Relaxed structures from a DFT study of SiH3 adsorbed on Ni/Si-terminated NiSi(111) precovered with 0.6 iPr-dad per nm²

They can include metastable forms and reference structures, such as a clean host or a free molecule. Learned potentials proposed many of the starting structures, and made any amorphous part.

A slab (C8H19N2Ni56Si65), relaxed in rev-vdW-DF2 with the first 68 atoms held:
150
Lattice="12.7812 0 0 -2.3901 12.0786 0 0 0 25" pbc="T T F"
Si 12.391 1.375 6
Si 5.402 4.395 6
Si 11.195 7.415 6
Si 4.207 10.434 6
Ni 7.761 0.351 6.214
Ni 0.773 3.371 6.214
Ni 6.566 6.391 6.214
Ni -0.422 9.41 6.214
Si 2.795 2.331 6.349
Si 8.588 5.351 6.349
Si 1.6 8.37 6.349
Si 7.393 11.39 6.349
Si 8.068 2.721 6.425
Si 1.08 5.741 6.425
Si 6.873 8.76 6.425
Si -0.115 11.78 6.425
Ni 10.09 1.681 6.56
Ni 3.102 4.701 6.56
Ni 8.895 7.721 6.56
Ni 1.907 10.74 6.56
Si 5.46 0.657 6.774
Si 11.253 3.677 6.774
Si 4.265 6.697 6.774
Si 10.058 9.716 6.774
Ni 4.741 2.824 7.511
Ni 10.534 5.844 7.511
Ni 3.546 8.863 7.511
Ni 9.339 11.883 7.511
Ni 1.213 1.257 7.78
Ni 7.007 4.277 7.78
Ni 0.018 7.296 7.78
Ni 5.811 10.316 7.78
Si 7.483 0.404 8.517
Si 0.494 3.424 8.517
Si 6.288 6.443 8.517
Si -0.701 9.463 8.517
Ni 8.646 2.4 8.731
Ni 1.658 5.42 8.731
Ni 7.451 8.439 8.731
Ni 0.463 11.459 8.731
Si 10.668 1.36 8.866
Si 3.16 1.75 8.942
Si 3.68 4.379 8.866
Si 8.953 4.77 8.942
Si 9.473 7.399 8.866
Si 1.965 7.789 8.942
Si 2.485 10.419 8.866
Si 7.758 10.809 8.942
Ni 5.182 0.71 9.077
Ni 10.975 3.73 9.077
Ni 3.987 6.749 9.077
Ni 9.78 9.769 9.077
Si 6.345 2.706 9.291
Si -0.643 5.725 9.291
Si 5.15 8.745 9.291
Si -1.838 11.765 9.291
Ni -0.167 1.853 10.028
Ni 5.627 4.873 10.028
Ni -1.362 7.892 10.028
Ni 4.432 10.912 10.028
Ni 9.087 0.286 10.296
Ni 2.099 3.305 10.296
Ni 7.892 6.325 10.296
Ni 0.903 9.345 10.296
Si 8.368 2.453 11.033
Si 1.38 5.472 11.033
Si 7.173 8.492 11.033
Si 0.185 11.512 11.033
Ni 3.712 1.434 11.248
Ni 9.527 4.441 11.225
Ni 8.339 10.478 11.21
Ni 2.537 7.49 11.258
Si 5.742 0.38 11.408
Si 11.546 3.386 11.4
Si 4.568 6.428 11.404
Si 10.339 9.423 11.408
Si 11.029 0.75 11.463
Si 4.038 3.812 11.46
Si 9.829 6.803 11.453
Si 2.843 9.858 11.461
Ni 6.052 2.748 11.578
Ni -0.919 5.748 11.59
Ni 4.863 8.799 11.584
Ni -2.12 11.777 11.558
Si 0.255 7.747 11.739
Si 1.425 1.739 11.842
Si 7.237 4.746 11.792
Si 6.061 10.783 11.785
Ni 7.697 0.881 12.529
Ni 6.504 6.929 12.534
Ni 0.695 3.917 12.598
Ni -0.566 9.971 12.676
Ni 9.925 2.285 12.824
Ni 2.985 5.415 12.826
Ni 8.748 8.332 12.846
Ni 1.75 11.416 12.851
Si 3.421 1.433 13.614
Si 9.197 4.342 13.62
Si 8.044 10.405 13.605
Ni 11.548 0.431 13.693
Ni 4.548 3.503 13.684
Ni 10.307 6.44 13.672
Si 2.241 7.43 13.674
Ni 3.31 9.519 13.682
Si 6.472 2.344 13.939
Si 11.822 2.83 13.944
Ni -0.1 7.556 13.902
Si 5.261 8.39 13.95
Ni 6.859 4.62 13.989
Si -0.573 5.319 14.015
Si 4.944 5.877 14.031
Si 10.707 8.709 13.989
Ni 5.653 10.662 13.964
Si -1.559 11.587 13.986
Si 3.727 11.909 13.975
Ni 1.073 1.755 14.124
Si 9.308 0.473 14.243
Si 2.369 3.753 14.227
Si 8.097 6.534 14.235
Si 1.088 9.584 14.209
N 10.75 9.369 15.611
H 0.968 1.591 15.807
C -1.51 10.699 15.837
H 2.968 10.111 16.042
N 0.899 10.196 15.965
Si 1.631 2.976 16.265
H 9.766 7.711 16.323
H 8.117 9.579 16.375
C -0.175 10.816 16.402
H -2.209 11.324 16.418
C 10.079 8.69 16.736
H 4.656 0.34 16.811
C 2.154 10.242 16.779
H 0.533 3.651 17.021
H 2.033 8.099 17.147
H 2.695 2.478 17.192
C 8.817 9.417 17.209
H -0.038 11.525 17.228
H -0.855 7.853 17.519
C 2.383 11.565 17.497
C 2.173 9.033 17.712
H 9.048 10.395 17.661
C 11.052 8.414 17.881
H 3.416 11.579 17.874
H 8.303 8.813 17.971
H 3.143 8.98 18.228
H -1.379 9.354 18.341
H 1.716 11.705 18.361
H 1.376 9.106 18.468
H 10.557 7.826 18.668

A slab (C8H19N2Ni56Si65), relaxed in rev-vdW-DF2 with the first 68 atoms held:
150
Lattice="12.7812 0 0 -2.3901 12.0786 0 0 0 25" pbc="T T F"
Si 12.391 1.375 6
Si 5.402 4.395 6
Si 11.195 7.415 6
Si 4.207 10.434 6
Ni 7.761 0.351 6.214
Ni 0.773 3.371 6.214
Ni 6.566 6.391 6.214
Ni -0.422 9.41 6.214
Si 2.795 2.331 6.349
Si 8.588 5.351 6.349
Si 1.6 8.37 6.349
Si 7.393 11.39 6.349
Si 8.068 2.721 6.425
Si 1.08 5.741 6.425
Si 6.873 8.76 6.425
Si -0.115 11.78 6.425
Ni 10.09 1.681 6.56
Ni 3.102 4.701 6.56
Ni 8.895 7.721 6.56
Ni 1.907 10.74 6.56
Si 5.46 0.657 6.774
Si 11.253 3.677 6.774
Si 4.265 6.697 6.774
Si 10.058 9.716 6.774
Ni 4.741 2.824 7.511
Ni 10.534 5.844 7.511
Ni 3.546 8.863 7.511
Ni 9.339 11.883 7.511
Ni 1.213 1.257 7.78
Ni 7.007 4.277 7.78
Ni 0.018 7.296 7.78
Ni 5.811 10.316 7.78
Si 7.483 0.404 8.517
Si 0.494 3.424 8.517
Si 6.288 6.443 8.517
Si -0.701 9.463 8.517
Ni 8.646 2.4 8.731
Ni 1.658 5.42 8.731
Ni 7.451 8.439 8.731
Ni 0.463 11.459 8.731
Si 10.668 1.36 8.866
Si 3.16 1.75 8.942
Si 3.68 4.379 8.866
Si 8.953 4.77 8.942
Si 9.473 7.399 8.866
Si 1.965 7.789 8.942
Si 2.485 10.419 8.866
Si 7.758 10.809 8.942
Ni 5.182 0.71 9.077
Ni 10.975 3.73 9.077
Ni 3.987 6.749 9.077
Ni 9.78 9.769 9.077
Si 6.345 2.706 9.291
Si -0.643 5.725 9.291
Si 5.15 8.745 9.291
Si -1.838 11.765 9.291
Ni -0.167 1.853 10.028
Ni 5.627 4.873 10.028
Ni -1.362 7.892 10.028
Ni 4.432 10.912 10.028
Ni 9.087 0.286 10.296
Ni 2.099 3.305 10.296
Ni 7.892 6.325 10.296
Ni 0.903 9.345 10.296
Si 8.368 2.453 11.033
Si 1.38 5.472 11.033
Si 7.173 8.492 11.033
Si 0.185 11.512 11.033
Ni 3.728 1.421 11.23
Ni 9.523 4.441 11.235
Ni 8.333 10.495 11.247
Ni 2.536 7.49 11.259
Si 5.751 0.372 11.418
Si 11.538 3.377 11.414
Si 4.542 6.405 11.411
Si 9.821 6.813 11.448
Si 10.336 9.436 11.415
Si 11.038 0.758 11.466
Si 4.031 3.788 11.495
Si 2.848 9.853 11.45
Ni 6.058 2.738 11.575
Ni -0.93 5.75 11.578
Ni 4.864 8.791 11.583
Ni -2.11 11.792 11.581
Si 0.256 7.742 11.734
Si 1.443 1.739 11.777
Si 7.231 4.74 11.796
Si 6.052 10.777 11.764
Ni 0.692 3.912 12.541
Ni 6.484 6.917 12.525
Ni 7.694 0.884 12.573
Ni -0.565 9.964 12.679
Ni 9.945 2.301 12.816
Ni 1.744 11.389 12.843
Ni 2.957 5.357 12.857
Ni 8.739 8.34 12.856
Si 3.391 1.375 13.627
Si 9.178 4.326 13.633
Si 8.007 10.433 13.638
Ni 11.557 0.431 13.695
Ni 4.52 3.472 13.723
Ni 10.288 6.427 13.66
Si 2.245 7.398 13.673
Ni 3.304 9.489 13.667
Si 6.468 2.351 13.946
Ni -0.103 7.505 13.894
Si 5.253 8.37 13.945
Ni 5.636 10.64 13.928
Ni 1.064 1.717 13.966
Si 11.857 2.801 14.023
Ni 6.84 4.623 13.993
Si -0.615 5.263 13.982
Si 4.914 5.855 14.021
Si 10.719 8.688 13.981
Si -1.545 11.579 14.025
Si 3.709 11.878 13.959
Si 8.083 6.529 14.219
Si 1.085 9.546 14.205
Si 9.303 0.538 14.262
Si 2.308 3.588 14.253
N 10.764 9.327 15.609
C -1.503 10.656 15.854
N 0.905 10.149 15.969
H 2.976 10.1 16.029
H 9.807 7.644 16.298
H 8.148 9.505 16.407
C -0.164 10.771 16.41
H -2.201 11.271 16.445
Si 9.024 1.06 16.54
C 10.115 8.617 16.728
C 2.166 10.193 16.774
H 4.638 0.292 16.876
H 7.585 1.18 16.939
H 9.713 2.356 16.851
H 2.084 8.037 17.079
C 8.855 9.323 17.232
H -0.024 11.48 17.235
H 7.249 12.073 17.394
H -0.802 7.78 17.47
C 2.377 11.496 17.533
C 2.213 8.957 17.67
H 9.085 10.289 17.709
C 11.105 8.326 17.854
H 3.41 11.512 17.909
H 8.35 8.696 17.982
H 3.189 8.906 18.176
H -1.328 9.258 18.33
H 1.422 8.994 18.435
H 1.71 11.598 18.403
H 10.625 7.716 18.634

A slab (C8H19N2Ni56Si65), relaxed in rev-vdW-DF2 with the first 68 atoms held:
150
Lattice="12.7812 0 0 -2.3901 12.0786 0 0 0 25" pbc="T T F"
Si 12.391 1.375 6
Si 5.402 4.395 6
Si 11.195 7.415 6
Si 4.207 10.434 6
Ni 7.761 0.351 6.214
Ni 0.773 3.371 6.214
Ni 6.566 6.391 6.214
Ni -0.422 9.41 6.214
Si 2.795 2.331 6.349
Si 8.588 5.351 6.349
Si 1.6 8.37 6.349
Si 7.393 11.39 6.349
Si 8.068 2.721 6.425
Si 1.08 5.741 6.425
Si 6.873 8.76 6.425
Si -0.115 11.78 6.425
Ni 10.09 1.681 6.56
Ni 3.102 4.701 6.56
Ni 8.895 7.721 6.56
Ni 1.907 10.74 6.56
Si 5.46 0.657 6.774
Si 11.253 3.677 6.774
Si 4.265 6.697 6.774
Si 10.058 9.716 6.774
Ni 4.741 2.824 7.511
Ni 10.534 5.844 7.511
Ni 3.546 8.863 7.511
Ni 9.339 11.883 7.511
Ni 1.213 1.257 7.78
Ni 7.007 4.277 7.78
Ni 0.018 7.296 7.78
Ni 5.811 10.316 7.78
Si 7.483 0.404 8.517
Si 0.494 3.424 8.517
Si 6.288 6.443 8.517
Si -0.701 9.463 8.517
Ni 8.646 2.4 8.731
Ni 1.658 5.42 8.731
Ni 7.451 8.439 8.731
Ni 0.463 11.459 8.731
Si 10.668 1.36 8.866
Si 3.16 1.75 8.942
Si 3.68 4.379 8.866
Si 8.953 4.77 8.942
Si 9.473 7.399 8.866
Si 1.965 7.789 8.942
Si 2.485 10.419 8.866
Si 7.758 10.809 8.942
Ni 5.182 0.71 9.077
Ni 10.975 3.73 9.077
Ni 3.987 6.749 9.077
Ni 9.78 9.769 9.077
Si 6.345 2.706 9.291
Si -0.643 5.725 9.291
Si 5.15 8.745 9.291
Si -1.838 11.765 9.291
Ni -0.167 1.853 10.028
Ni 5.627 4.873 10.028
Ni -1.362 7.892 10.028
Ni 4.432 10.912 10.028
Ni 9.087 0.286 10.296
Ni 2.099 3.305 10.296
Ni 7.892 6.325 10.296
Ni 0.903 9.345 10.296
Si 8.368 2.453 11.033
Si 1.38 5.472 11.033
Si 7.173 8.492 11.033
Si 0.185 11.512 11.033
Ni 9.527 4.44 11.237
Ni 8.338 10.48 11.217
Ni 3.723 1.437 11.262
Ni 2.536 7.489 11.256
Si 5.742 0.373 11.412
Si 11.537 3.367 11.433
Si 4.552 6.415 11.409
Si 9.83 6.804 11.445
Si 10.339 9.431 11.409
Si 11.028 0.75 11.486
Si 4.037 3.803 11.466
Si 2.845 9.854 11.458
Ni 6.052 2.743 11.576
Ni -0.922 5.744 11.581
Ni 4.863 8.792 11.581
Ni -2.112 11.79 11.578
Si 0.256 7.741 11.736
Si 1.438 1.729 11.755
Si 7.233 4.744 11.792
Si 6.058 10.783 11.789
Ni 7.69 0.884 12.539
Ni 6.486 6.925 12.541
Ni 0.692 3.91 12.57
Ni -0.561 9.955 12.675
Ni 2.962 5.365 12.822
Ni 8.745 8.323 12.844
Ni 9.935 2.288 12.85
Ni 1.743 11.402 12.854
Si 9.178 4.327 13.633
Si 8.039 10.396 13.613
Ni 11.557 0.413 13.716
Si 3.356 1.401 13.654
Ni 4.507 3.476 13.689
Ni 10.297 6.422 13.659
Si 2.259 7.4 13.67
Ni 3.313 9.503 13.675
Ni 1.043 1.698 13.929
Si 6.435 2.339 13.936
Ni -0.094 7.521 13.898
Si 5.269 8.39 13.947
Si 11.858 2.807 14.031
Ni 6.835 4.614 13.985
Si -0.589 5.281 13.988
Si 4.9 5.846 14.013
Si 10.715 8.687 13.978
Ni 5.65 10.663 13.971
Si -1.538 11.564 14.02
Si 3.716 11.893 13.965
Si 9.315 0.47 14.238
Si 8.089 6.52 14.23
Si 1.094 9.551 14.205
Si 2.288 3.652 14.273
N 10.774 9.324 15.608
C -1.493 10.654 15.85
H 2.986 10.081 16.029
N 0.916 10.152 15.969
H 9.824 7.641 16.308
H 8.154 9.489 16.407
C -0.154 10.77 16.412
H -2.192 11.269 16.441
Si 2.038 4.086 16.572
C 10.128 8.618 16.733
H 4.656 0.3 16.827
C 2.177 10.199 16.773
H 2.754 5.352 16.944
H 0.607 4.21 17
H 2.078 8.05 17.125
C 8.864 9.322 17.231
H -0.018 11.473 17.242
H 2.651 2.964 17.356
H -0.784 7.792 17.477
C 2.402 11.518 17.501
C 2.213 8.982 17.695
H 9.089 10.295 17.697
C 11.121 8.336 17.86
H 3.439 11.539 17.866
H 8.366 8.7 17.99
H 3.188 8.933 18.203
H -1.316 9.271 18.332
H 1.745 11.641 18.376
H 1.422 9.042 18.459
H 10.644 7.727 18.642
